Relaxed crystal structures

Hg3Ta2(SO4)F10 (Fdd2), relaxed in r2SCAN+rVV10:
{"group": "Fdd2", "cell": {"a": 15.736, "b": 18.003, "c": 8.791}, "sites": [["Hg", "8a", 0, 0, 0], ["Hg", "16b", 0.1141, 0.1003, 0.9604], ["Ta", "16b", 0.0579, 0.3047, 0.7286], ["S", "8a", 0, 0, 0.5848], ["O", "16b", 0.041, 0.4444, 0.1801], ["O", "16b", 0.0628, 0.0365, 0.4808], ["F", "16b", 0.0446, 0.1995, 0.7323], ["F", "16b", 0.0607, 0.1848, 0.2272], ["F", "16b", 0.0641, 0.3045, 0.9449], ["F", "16b", 0.0665, 0.3072, 0.5145], ["F", "16b", 0.0748, 0.4088, 0.7338]]}

TaO2F (P4/mmm), relaxed in r2SCAN+rVV10:
{"group": "P4/mmm", "cell": {"a": 3.851, "c": 4.054}, "sites": [["Ta", "1a", 0, 0, 0], ["O", "2f", 0, 0.5, 0], ["F", "1b", 0, 0, 0.5]]}

TaO2F (Pmma), relaxed in r2SCAN+rVV10:
{"group": "Pmma", "cell": {"a": 5.612, "b": 3.782, "c": 5.601}, "sites": [["Ta", "2e", 0.25, 0, 0.2256], ["O", "2a", 0, 0, 0], ["F", "2c", 0, 0, 0.5], ["O", "2f", 0.25, 0.5, 0.2804]]}

Ta3O7F (Cmmm), relaxed in r2SCAN+rVV10:
{"group": "Cmmm", "cell": {"a": 6.428, "b": 10.688, "c": 3.838}, "sites": [["Ta", "2a", 0, 0, 0], ["Ta", "4i", 0, 0.3021, 0], ["O", "8p", 0.1916, 0.1462, 0], ["F", "2b", 0.5, 0, 0], ["O", "2d", 0, 0, 0.5], ["O", "4j", 0, 0.3149, 0.5]]}

Ta3O7F (Cmm2), relaxed in r2SCAN+rVV10:
{"group": "Cmm2", "cell": {"a": 6.425, "b": 10.675, "c": 3.847}, "sites": [["Ta", "2a", 0, 0, 0.029], ["Ta", "4e", 0, 0.3021, 0.9876], ["O", "8f", 0.1916, 0.146, -0.0033], ["F", "2b", 0, 0.5, -0.0041], ["O", "2a", 0, 0, 0.5083], ["O", "4e", 0, 0.3145, 0.4948]]}

Ta2O5 (Pbam), relaxed in r2SCAN+rVV10:
{"group": "Pbam", "cell": {"a": 6.2, "b": 7.304, "c": 3.778}, "sites": [["Ta", "4g", 0.2759, 0.1199, 0], ["O", "4h", 0.3032, 0.1592, 0.5], ["O", "4g", 0.6105, 0.1397, 0], ["O", "2a", 0, 0, 0]]}

Ta3O7F (Pmmn), relaxed in r2SCAN+rVV10:
{"group": "Pmmn", "origin": 1, "cell": {"a": 6.426, "b": 10.677, "c": 3.845}, "sites": [["Ta", "2a", 0, 0, 0.0323], ["Ta", "4e", 0, 0.3021, 0.9939], ["O", "8g", 0.1915, 0.146, 0.0017], ["F", "2b", 0, 0.5, 0.997], ["O", "2a", 0, 0, 0.5125], ["O", "4e", 0, 0.3145, 0.4982]]}

Hg2Ta2O7 (Fd-3m), relaxed in r2SCAN+rVV10:
{"group": "Fd-3m", "origin": 2, "cell": {"a": 10.45}, "sites": [["Ta", "16c", 0, 0, 0], ["Hg", "16d", 0.5, 0.5, 0.5], ["O", "48f", 0.3154, 0.125, 0.125], ["O", "8b", 0.375, 0.375, 0.375]]}

Ta3O7F (Pmma), relaxed in r2SCAN+rVV10:
{"group": "Pmma", "cell": {"a": 16.697, "b": 3.804, "c": 9.175}, "sites": [["Ta", "2e", 0.25, 0, 0.711], ["Ta", "2e", 0.25, 0, 0.0818], ["Ta", "4i", 0.4352, 0, 0.8273], ["Ta", "4i", 0.3667, 0, 0.421], ["O", "4i", 0.3277, 0, 0.9001], ["O", "4i", 0.3645, 0, 0.6409], ["O", "2e", 0.25, 0, 0.4768], ["O", "4i", 0.3327, 0, 0.2238], ["O", "2a", 0, 0, 0], ["F", "4i", 0.5185, 0, 0.6546], ["O", "2f", 0.25, 0.5, 0.7222], ["O", "2f", 0.25, 0.5, 0.0589], ["O", "4j", 0.4484, 0.5, 0.8073], ["O", "4j", 0.3842, 0.5, 0.4326]]}

TaSF3 (Immm), relaxed in r2SCAN+rVV10:
{"group": "Immm", "cell": {"a": 4.713, "b": 4.04, "c": 8.863}, "sites": [["Ta", "2a", 0, 0, 0], ["S", "2b", 0.5, 0, 0], ["F", "2d", 0, 0.5, 0], ["F", "4i", 0, 0, 0.2121]]}

TaOF3 (Cmcm), relaxed in r2SCAN+rVV10:
{"group": "Cmcm", "cell": {"a": 3.787, "b": 15.092, "c": 5.528}, "sites": [["Ta", "4c", 0, 0.1025, 0.25], ["O", "4c", 0.5, 0.0842, 0.25], ["F", "4a", 0, 0, 0], ["F", "8f", 0, 0.1821, 0.5022]]}

Ta3O7F (Cmm2), relaxed in HSE06+D3:
{"group": "Cmm2", "cell": {"a": 6.402, "b": 10.65, "c": 3.827}, "sites": [["Ta", "2a", 0, 0, 0.029], ["Ta", "4e", 0, 0.3021, 0.9903], ["O", "8f", 0.1911, 0.1463, -0.0013], ["F", "2b", 0, 0.5, -0.0017], ["O", "2a", 0, 0, 0.5093], ["O", "4e", 0, 0.3157, 0.4971]]}

Ta3O7F (P2/c), relaxed in r2SCAN+rVV10:
{"group": "P2/c", "cell": {"a": 6.23, "b": 3.846, "c": 12.852, "beta": 121.04}, "sites": [["Ta", "2e", 0, 0.032, 0.25], ["Ta", "4g", 0.6042, 0.9929, 0.401], ["O", "4g", 0.2921, 0.0016, 0.4188], ["O", "4g", 0.2921, 0.0004, 0.2273], ["F", "2a", 0, 0, 0], ["O", "2e", 0, 0.5119, 0.25], ["O", "4g", 0.6291, 0.4986, 0.4073]]}

Ta3O7F (P2/m), relaxed in r2SCAN+rVV10:
{"group": "P2/m", "cell": {"a": 16.923, "b": 3.802, "c": 9.101, "beta": 89.06}, "sites": [["Ta", "2m", 0.2502, 0, 0.6872], ["Ta", "2m", 0.2478, 0, 0.0421], ["Ta", "2m", 0.4388, 0, 0.8004], ["Ta", "2m", 0.0606, 0, 0.7967], ["Ta", "2m", 0.3691, 0, 0.4026], ["Ta", "2m", 0.1335, 0, 0.3958], ["O", "2m", 0.3272, 0, 0.8686], ["O", "2m", 0.1776, 0, 0.8792], ["O", "2m", 0.3732, 0, 0.6166], ["O", "2m", 0.1334, 0, 0.6279], ["O", "2m", 0.2504, 0, 0.4637], ["F", "2m", 0.3424, 0, 0.1832], ["O", "2m", 0.174, 0, 0.201], ["F", "1a", 0, 0, 0], ["F", "1d", 0.5, 0, 0], ["O", "2m", 0.5231, 0, 0.6575], ["O", "2m", 0.9757, 0, 0.6707], ["O", "2n", 0.2563, 0.5, 0.6948], ["O", "2n", 0.2625, 0.5, 0.0533], ["O", "2n", 0.4461, 0.5, 0.832], ["O", "2n", 0.0619, 0.5, 0.8344], ["O", "2n", 0.3594, 0.5, 0.3837], ["O", "2n", 0.126, 0.5, 0.422]]}

Ta3O7F (Amm2), relaxed in r2SCAN+rVV10:
{"group": "Amm2", "cell": {"a": 3.826, "b": 3.839, "c": 21.287}, "sites": [["Ta", "2a", 0, 0, 0], ["Ta", "2a", 0, 0, 0.1779], ["Ta", "2a", 0, 0, 0.8048], ["O", "2a", 0, 0, 0.092], ["O", "2a", 0, 0, 0.2852], ["F", "2a", 0, 0, 0.8961], ["O", "2a", 0, 0, 0.7065], ["O", "2a", 0, 0, 0.4916], ["O", "2b", 0.5, 0, 0.9882], ["O", "2b", 0.5, 0, 0.1868], ["O", "2b", 0.5, 0, 0.8119]]}

Ta3O7F (Cmmm), relaxed in r2SCAN+rVV10:
{"group": "Cmmm", "cell": {"a": 20.707, "b": 3.837, "c": 3.909}, "sites": [["Ta", "2a", 0, 0, 0], ["Ta", "4g", 0.1845, 0, 0], ["O", "2b", 0.5, 0, 0], ["F", "2d", 0, 0, 0.5], ["O", "4g", 0.0931, 0, 0], ["O", "4g", 0.2902, 0, 0], ["O", "4h", 0.1851, 0, 0.5]]}
